Relaxed point defects in Hf3C2N (P-3m1)

Each is one defect in a periodic cell, named by the atoms that it adds and removes. Nearby atoms may have rearranged, and its site needn't be the most stable one. Unless it was free, the lattice is the bulk crystal's, which may come from another functional.

Co in place of one Hf atom (C18CoHf26N9, net moment 1.9 μB), relaxed in PBEsol:
54
Lattice="4.8555 -2.8033 -7.926 0 5.6067 -7.926 4.8555 2.8033 7.926" pbc="T T T"
Hf 4.856 2.802 -15.838
N 4.856 2.722 -11.817
Hf 3.256 3.749 -10.571
Hf 6.455 3.749 -10.571
Hf 4.856 0.928 -10.523
C 4.856 -0.934 -9.268
C 3.232 1.876 -9.276
C 6.479 1.876 -9.276
C 1.622 4.664 -9.276
C 4.856 4.672 -9.28
C 8.089 4.664 -9.276
Hf 3.236 0.001 -7.912
Hf 6.475 0.001 -7.912
Hf 1.621 2.805 -7.918
Hf 4.856 2.789 -7.913
Hf 8.09 2.805 -7.918
C 4.856 0.938 -6.584
C 3.232 3.735 -6.55
C 6.479 3.735 -6.55
Co 4.856 -0.934 -5.904
Hf 3.247 1.836 -5.29
Hf 6.465 1.836 -5.29
Hf 1.595 4.697 -5.29
Hf 4.856 4.672 -5.313
Hf 8.116 4.697 -5.29
N 1.62 2.804 -3.955
N 4.856 2.789 -3.957
N 8.091 2.804 -3.955
N 3.225 5.614 -3.957
N 6.486 5.614 -3.957
N 3.166 0.041 -3.891
N 6.545 0.041 -3.891
Hf 1.613 0.937 -2.597
Hf 4.856 0.912 -2.645
Hf 8.098 0.937 -2.597
Hf 3.232 3.735 -2.609
Hf 6.479 3.735 -2.609
Hf 4.856 6.547 -2.609
C 3.246 1.87 -1.35
C 6.465 1.87 -1.35
C 4.856 4.672 -1.349
Hf 3.225 0.007 0.013
Hf 6.486 0.007 0.013
Hf 4.856 2.8 0.008
C 1.621 0.933 1.342
C 8.09 0.933 1.342
C 4.856 0.94 1.375
C 3.233 3.735 1.367
C 6.478 3.735 1.367
C 4.856 6.546 1.367
Hf 3.204 1.877 2.636
Hf 6.507 1.877 2.636
Hf 4.856 4.672 2.632
N 4.856 2.802 3.971

Co in place of one C atom (C17CoHf27N9), relaxed in PBEsol:
54
Lattice="4.8555 -2.8033 -7.926 0 5.6067 -7.926 4.8555 2.8033 7.926" pbc="T T T"
N 4.86 2.782 -11.909
Hf 3.178 3.703 -10.61
Hf 6.542 3.704 -10.61
Hf 4.86 0.938 -10.542
C 4.86 -0.932 -9.278
C 3.236 1.854 -9.281
C 6.484 1.854 -9.281
C 1.605 4.679 -9.281
C 8.115 4.679 -9.281
Co 4.859 4.674 -9.244
Hf 3.243 0.002 -7.93
Hf 4.86 2.71 -7.864
Hf 1.627 2.808 -7.923
Hf 8.093 2.808 -7.923
C 4.86 0.933 -6.564
C 3.232 3.735 -6.557
C 6.488 3.735 -6.558
Hf 4.86 -0.932 -5.288
Hf 3.223 1.867 -5.303
Hf 6.497 1.867 -5.303
Hf 1.61 4.661 -5.303
Hf 4.86 4.675 -5.312
Hf 8.11 4.661 -5.303
N 3.221 0.015 -3.983
N 6.5 0.015 -3.983
N 1.618 2.803 -3.963
N 4.86 2.8 -3.962
N 8.103 2.803 -3.962
N 3.237 5.612 -3.962
N 6.484 5.612 -3.962
Hf 4.861 1.01 -2.684
Hf 1.624 0.936 -2.616
Hf 8.097 0.937 -2.616
Hf 3.242 3.741 -2.607
Hf 6.478 3.741 -2.607
Hf 4.86 6.543 -2.607
C 3.229 1.884 -1.355
C 6.491 1.884 -1.355
C 4.86 4.675 -1.358
Hf 0.005 0.004 -0.004
Hf 1.622 2.805 -0.005
Hf 4.86 2.801 0.003
Hf 3.159 0.05 0.062
Hf 6.561 0.05 0.061
C 1.62 0.939 1.362
C 4.86 0.948 1.368
C 8.1 0.939 1.362
C 3.247 3.743 1.352
C 6.474 3.743 1.352
C 4.86 6.538 1.352
Hf 3.247 1.89 2.623
Hf 6.473 1.89 2.623
Hf 4.86 4.675 2.61
N 4.86 2.813 3.964

Co in place of one N atom (C18CoHf27N8), relaxed in PBEsol:
54
Lattice="4.8555 -2.8033 -7.926 0 5.6067 -7.926 4.8555 2.8033 7.926" pbc="T T T"
Hf 4.856 2.803 -15.834
Co 4.856 2.803 -11.889
Hf 4.856 0.858 -10.504
Hf 3.171 3.776 -10.504
Hf 6.54 3.776 -10.504
C 4.856 -0.943 -9.268
C 3.221 1.86 -9.264
C 6.49 1.86 -9.264
C 1.611 4.677 -9.268
C 4.856 4.69 -9.264
C 8.1 4.677 -9.268
Hf 4.856 2.803 -7.943
C 4.856 0.943 -6.584
C 3.245 3.733 -6.584
C 6.466 3.733 -6.584
Hf 4.856 -0.858 -5.348
Hf 3.233 1.867 -5.303
Hf 6.478 1.867 -5.303
Hf 1.685 4.634 -5.348
Hf 8.027 4.634 -5.348
Hf 4.856 4.677 -5.303
N 3.217 0.035 -3.963
N 6.494 0.035 -3.963
N 1.639 2.768 -3.963
N 4.856 2.803 -3.967
N 8.072 2.768 -3.963
N 3.277 5.607 -3.963
N 6.434 5.607 -3.963
Hf 1.622 0.937 -2.623
Hf 4.856 0.93 -2.614
Hf 8.089 0.937 -2.623
Hf 3.233 3.74 -2.614
Hf 6.478 3.74 -2.614
Hf 4.856 6.537 -2.623
C 3.242 1.872 -1.357
C 6.469 1.872 -1.357
C 4.856 4.666 -1.357
Hf 3.245 0.014 0
Hf 6.466 0.014 0
Hf 1.634 2.803 0
Hf 4.856 2.803 0
Hf 8.077 2.803 0
Hf 3.245 5.593 0
Hf 6.466 5.593 0
C 1.634 0.944 1.338
C 8.077 0.944 1.338
C 4.856 6.523 1.338
C 4.856 0.94 1.357
C 3.242 3.735 1.357
C 6.469 3.735 1.357
Hf 3.233 1.867 2.614
Hf 6.478 1.867 2.614
Hf 4.856 4.676 2.614
N 4.856 2.803 3.967
